Relaxed structures: I41md NbP(001) on Fm-3m Na2S(111)

5 cells of NbP(001) on 3 of Na2S(111), with [1-10] along [10-1]; the film is strained by +0.9% and −2.9% in the plane and +1.0% along its normal. The learned potential PET-MAD placed the film on the substrate, for up to three pairs of terminations. DFT then relaxed up to 6 Å on each side of the interface, with the rest of the substrate held and the rest of the film rigid, and the same atoms of each slab alone.

The interface (30 Na, 25 Nb, 25 P and 15 S atoms), relaxed in r2SCAN+rVV10:
95
Lattice="4.5791 0 0 -2.2896 11.8969 0 0 0 44.8" pbc="T T F"
Na 2.295 1.322 7.091
Na 0.005 5.288 7.091
Na 2.295 9.253 7.091
S 0.008 2.645 7.944
S 2.297 6.611 7.944
S 0.008 10.576 7.944
Na 0.011 0.006 8.921
Na 2.301 3.972 8.921
Na 0.011 7.937 8.921
Na -0.006 2.64 10.773
Na 2.284 6.606 10.773
Na -0.006 10.572 10.773
S 0 0 11.704
S 2.29 3.966 11.704
S 0 7.931 11.704
Na 2.29 1.322 12.639
Na 0 5.287 12.639
Na 2.29 9.253 12.639
Na 0 0 14.509
Na 2.29 3.966 14.509
Na 0 7.931 14.509
S 2.29 1.322 15.443
S 0 5.287 15.443
S 2.29 9.253 15.443
Na 0 2.644 16.378
Na 2.29 6.609 16.378
Na 0 10.575 16.378
Na 2.29 1.322 18.247
Na 0 5.287 18.247
Na 2.29 9.253 18.247
S -0.037 10.547 19.079
S 0.025 2.678 19.174
S 2.319 6.596 19.28
Na 4.518 0.015 19.893
Na 0.054 7.925 20.121
Na 2.323 3.945 20.164
Na -0.176 10.542 21.774
Na 0.004 2.584 22.009
Na 2.451 6.679 22.166
S 4.328 0 22.532
S 2.447 3.805 23.048
S 0.042 8.067 22.991
Na 0.293 5.296 23.098
Na 2.05 1.044 23.179
Na 2.139 9.466 23.29
Nb 3.896 0.085 25.343
Nb 1.458 2.605 25.532
Nb 3.589 4.825 25.544
Nb 1.379 7.265 25.452
Nb -0.666 9.57 25.506
P 1.592 0.108 26.241
P 3.77 2.425 26.321
P -0.9 7.222 26.331
P 1.603 9.627 26.302
P 1.306 4.943 26.359
Nb 2.62 1.297 28.226
Nb 0.346 8.436 28.22
Nb -1.911 10.815 28.212
Nb 0.298 3.668 28.265
Nb 2.587 6.044 28.258
P 0.327 1.281 29.203
P 2.592 3.66 29.213
P 0.306 6.059 29.221
P 2.635 8.447 29.208
P 0.365 10.815 29.198
Nb 1.474 0.104 31.118
Nb 3.763 2.483 31.118
Nb 1.474 4.863 31.118
Nb -0.816 7.242 31.118
Nb 1.474 9.621 31.118
P 3.764 0.104 32.082
P 1.475 2.483 32.082
P -0.815 4.863 32.082
P 1.475 7.242 32.082
P -0.815 9.621 32.082
Nb 0.331 1.293 33.977
Nb 2.621 3.673 33.977
Nb 0.331 6.052 33.977
Nb 2.621 8.432 33.977
Nb 0.331 10.811 33.977
P 2.62 1.293 34.962
P 0.331 3.673 34.962
P 2.62 6.052 34.962
P 0.331 8.431 34.962
P -1.959 10.811 34.962
Nb 3.766 0.101 36.9
Nb 1.477 2.481 36.9
Nb -0.813 4.86 36.9
Nb 1.477 7.239 36.9
Nb -0.813 9.619 36.9
P 1.476 0.101 37.82
P 3.765 2.48 37.82
P 1.476 4.86 37.82
P -0.814 7.239 37.82
P 1.476 9.618 37.82

The strained slab of I41md NbP(001) alone (25 Nb and 25 P atoms), relaxed in r2SCAN+rVV10:
50
Lattice="4.5791 0 0 -2.2896 11.8969 0 0 0 25.6" pbc="T T F"
Nb 3.758 0.104 6.587
Nb 1.468 2.484 6.588
Nb -0.821 4.862 6.587
Nb 1.468 7.243 6.587
Nb -0.822 9.621 6.588
P 1.468 0.104 7.434
P 3.758 2.483 7.434
P 1.468 4.863 7.434
P -0.821 7.242 7.434
P 1.468 9.622 7.434
Nb 2.613 1.294 9.352
Nb 0.324 3.673 9.352
Nb 2.613 6.053 9.352
Nb 0.324 8.432 9.352
Nb -1.966 10.812 9.352
P 0.324 1.294 10.326
P 2.613 3.673 10.326
P 0.324 6.053 10.326
P 2.613 8.432 10.326
P 0.324 10.811 10.326
Nb 1.469 0.104 12.231
Nb 3.758 2.484 12.231
Nb 1.469 4.863 12.231
Nb -0.821 7.242 12.231
Nb 1.469 9.622 12.231
P 3.759 0.104 13.196
P 1.47 2.484 13.196
P -0.82 4.863 13.196
P 1.47 7.242 13.196
P -0.82 9.622 13.196
Nb 0.326 1.294 15.09
Nb 2.616 3.673 15.09
Nb 0.326 6.053 15.09
Nb 2.616 8.432 15.09
Nb 0.326 10.811 15.09
P 2.615 1.294 16.076
P 0.326 3.673 16.076
P 2.615 6.053 16.076
P 0.326 8.432 16.076
P -1.964 10.811 16.076
Nb 3.761 0.102 18.014
Nb 1.472 2.481 18.014
Nb -0.818 4.861 18.014
Nb 1.472 7.24 18.014
Nb -0.818 9.619 18.014
P 1.47 0.101 18.933
P 3.76 2.481 18.933
P 1.47 4.86 18.933
P -0.819 7.24 18.933
P 1.47 9.619 18.933
